Relaxed surfaces of Ti4VCuNi2 (P4/mmm)

Miller indices refer to the conventional cell with roughly a = 6.0 Å, c = 3.1 Å. A slab's termination, or an adsorbate's site, needn't be the most stable one. Unless it was free, the lattice is the bulk crystal's, which may come from another functional.

A (110) slab (3 Cu, 6 Ni, 12 Ti and 3 V atoms, net moment 0.9 μB), relaxed in r2SCAN with the first 8 atoms held:
24
Lattice="3.1326 0 0 0 8.4805 0 0 0 25.3099" pbc="T T F"
Ti 0 0 11.59
Ni 1.566 2.12 11.599
Ti 0 4.24 11.609
Ni 1.566 6.36 11.599
V 1.566 0 13.72
Ti 0 2.129 13.72
Cu 1.566 4.24 13.72
Ti 0 6.351 13.72
Ti 0 0 7.239
Ti 0 4.24 7.358
Ni 1.566 2.055 7.629
Ni 1.566 6.426 7.629
Cu 1.566 0 9.308
Ti 0 2.093 9.49
V 1.566 4.24 9.466
Ti 0 6.388 9.49
Ni 1.566 2.14 15.82
Ni 1.566 6.341 15.82
Ti 0 0 15.854
Ti 0 4.24 15.851
Cu 1.566 0 17.847
Ti 0 2.12 17.865
Ti 0 6.361 17.865
V 1.566 4.24 17.966

A (100) slab (2 Cu, 4 Ni, 8 Ti and 2 V atoms, net moment 0.8 μB), relaxed in r2SCAN with the first 8 atoms held:
16
Lattice="3.1326 0 0 0 5.9966 0 0 0 25.2006" pbc="T T F"
Ti 0 1.506 10.361
Ti 0 4.491 10.361
Ni 1.566 0 11.854
Cu 1.566 2.998 11.854
Ti 0 1.506 13.347
Ti 0 4.491 13.347
V 1.566 0 14.852
Ni 1.566 2.998 14.852
Ti 0 1.584 7.389
Ti 0 4.413 7.389
V 1.566 0 8.827
Ni 1.566 2.998 8.964
Ti 0 1.52 16.422
Ti 0 4.477 16.422
Ni 1.566 0 17.581
Cu 1.566 2.998 17.93

A (201) slab (5 Cu, 10 Ni, 20 Ti and 5 V atoms, net moment 5.4 μB), relaxed in r2SCAN:
40
Lattice="5.9966 0 0 0 8.6725 0 0 0 23.3736" pbc="T T F"
Ti 1.449 7.697 7.284
Ti 4.548 7.697 7.284
V 0 1.208 7.406
Ti 1.504 3.383 7.393
Ti 4.493 3.383 7.393
Cu 2.998 5.565 7.515
Ni 2.998 1.136 7.627
Ni 0 5.559 7.673
Cu 2.998 7.723 9.33
Ni 2.998 3.383 9.414
Ni 0 7.694 9.369
Ti 1.492 1.206 9.543
Ti 4.505 1.206 9.543
V 0 3.348 9.5
Ti 1.496 5.573 9.575
Ti 4.501 5.573 9.575
Ti 1.509 7.81 11.632
Ti 4.487 7.81 11.632
Ni 0 1.321 11.687
Cu 2.998 1.321 11.687
Ti 1.509 3.505 11.742
Ti 4.487 3.505 11.742
V 0 5.658 11.687
Ni 2.998 5.658 11.687
Ti 1.492 1.437 13.83
Ti 4.505 1.437 13.83
Ti 1.496 5.742 13.799
Ti 4.501 5.742 13.799
V 0 7.967 13.873
Ni 0 3.622 14.004
Cu 2.998 3.592 14.044
Ni 2.998 7.932 13.96
Ni 2.998 1.507 15.746
Ni 0 5.757 15.701
Cu 2.998 5.75 15.858
V 0 1.435 15.968
Ti 1.504 7.932 15.981
Ti 4.493 7.932 15.981
Ti 1.449 3.619 16.09
Ti 4.548 3.619 16.09

A (210) slab (4 Cu, 8 Ni, 16 Ti and 4 V atoms, net moment 0.8 μB), relaxed in r2SCAN with the first 10 atoms held:
32
Lattice="3.1326 0 0 0 13.4089 0 0 0 25.4388" pbc="T T F"
Ti 0 3.343 11.378
Ti 0 10.054 11.39
V 1.566 5.364 12.052
Ni 1.566 12.068 12.052
Ti 0 0.673 12.714
Ti 0 7.384 12.725
Ni 1.566 2.682 13.393
Cu 1.566 9.386 13.393
Ti 0 4.69 14.072
Ti 0 11.389 14.06
Ti 0 11.611 7.509
Cu 1.566 6.338 8.01
Ni 1.566 0.064 8.356
Ti 0 2.117 8.571
Ti 0 8.61 8.723
V 1.566 10.699 9.346
Ni 1.566 3.917 9.54
Ti 0 5.994 9.971
Ti 0 12.789 10.105
Cu 1.566 1.456 10.545
Ni 1.566 8.084 10.835
Ni 1.566 6.751 14.702
V 1.566 13.384 14.711
Ti 0 2.029 15.344
Ti 0 8.712 15.42
Ni 1.566 10.734 15.947
Cu 1.566 3.932 16.142
Ti 0 6.049 16.602
Ti 0 12.77 16.803
Ni 1.566 1.417 17.049
V 1.566 8.097 17.447
Ti 0 10.267 17.903

A (301) slab (7 Cu, 14 Ni, 28 Ti and 7 V atoms, net moment 2.8 μB), relaxed in r2SCAN with the first 20 atoms held:
56
Lattice="5.9966 0 0 0 11.148 0 0 0 26.0796" pbc="T T F"
V 0 0.735 11.147
Ni 2.998 0.735 11.147
Ti 1.506 9.753 11.574
Ti 4.491 9.753 11.574
Ni 0 7.63 11.989
Cu 2.998 7.63 11.989
Ti 1.506 5.507 12.405
Ti 4.491 5.507 12.405
V 0 3.376 12.832
Ni 2.998 3.376 12.832
Ti 1.506 1.246 13.259
Ti 4.491 1.246 13.259
Ni 0 10.271 13.674
Cu 2.998 10.271 13.674
Ti 1.506 8.147 14.09
Ti 4.491 8.147 14.09
V 0 6.017 14.517
Ni 2.998 6.017 14.517
Ti 1.506 3.887 14.944
Ti 4.491 3.887 14.944
Ti 1.607 8.818 7.527
Ti 4.389 8.818 7.527
V 0 6.704 7.81
Ti 1.441 4.527 8.138
Ti 4.556 4.527 8.138
Ni 2.998 6.611 8.073
Cu 2.998 2.497 8.728
Ni 0 2.537 8.888
Ti 1.499 0.306 8.968
Ti 4.498 0.306 8.968
V 0 9.303 9.445
Ni 2.998 9.335 9.57
Ti 1.492 7.123 9.92
Ti 4.504 7.123 9.92
Ni 0 4.952 10.207
Cu 2.998 4.962 10.169
Ti 1.503 2.886 10.75
Ti 4.494 2.886 10.75
Cu 2.998 1.801 15.502
Ni 0 1.879 15.537
Ti 1.474 10.82 15.729
Ti 4.523 10.82 15.729
Ni 2.998 8.768 16.072
V 0 8.66 16.18
Ti 1.5 6.466 16.624
Ti 4.497 6.466 16.624
Ni 0 4.291 16.835
Cu 2.998 4.337 17.066
Ni 2.998 0.053 17.573
Ti 1.46 2.224 17.552
Ti 4.537 2.224 17.552
V 0 0.04 17.865
Ti 1.533 8.982 18.152
Ti 4.464 8.982 18.152
Ni 0 6.939 18.417
Cu 2.998 6.696 18.674

A (310) slab (6 Cu, 12 Ni, 24 Ti and 6 V atoms, net moment 1.4 μB), relaxed in r2SCAN with the first 20 atoms held:
48
Lattice="3.1326 0 0 0 18.9631 0 0 0 27.9824" pbc="T T F"
Ti 0 1.888 12.095
Ni 1.566 6.637 12.099
Ti 0 11.386 12.103
Ni 1.566 16.119 12.099
V 1.566 3.793 13.047
Cu 1.566 13.274 13.047
Ti 0 18.019 13.039
Ti 0 8.529 13.055
Ni 1.566 0.948 13.995
Ti 0 5.697 13.999
Ni 1.566 10.43 13.995
Ti 0 15.162 13.991
Cu 1.566 7.585 14.943
Ti 0 12.33 14.935
V 1.566 17.067 14.943
Ti 0 2.84 14.952
Ti 0 0.008 15.896
Ni 1.566 4.741 15.892
Ti 0 9.473 15.887
Ni 1.566 14.222 15.892
Ti 0 16.394 7.541
Ti 0 13.291 8.367
Ni 1.566 18.056 8.645
Ti 0 1.063 9.153
V 1.566 15.217 9.234
Ti 0 10.545 9.265
Ti 0 7.546 10.26
Ni 1.566 12.38 10.277
Ti 0 17.121 10.292
Ni 1.566 2.666 10.404
Cu 1.566 0.121 11.031
Ti 0 4.703 11.02
V 1.566 9.475 11.115
Ti 0 14.228 11.162
Cu 1.566 1.84 16.848
V 1.566 11.403 16.791
Ti 0 6.626 16.87
Ti 0 16.131 16.923
Ni 1.566 17.955 17.519
Ni 1.566 8.538 17.596
Ti 0 3.842 17.696
Ti 0 13.342 17.818
Ti 0 10.469 18.746
V 1.566 5.798 18.815
Cu 1.566 15.193 18.827
Ni 1.566 12.294 19.399
Ti 0 7.883 19.576
Cu 1.566 9.934 20.68
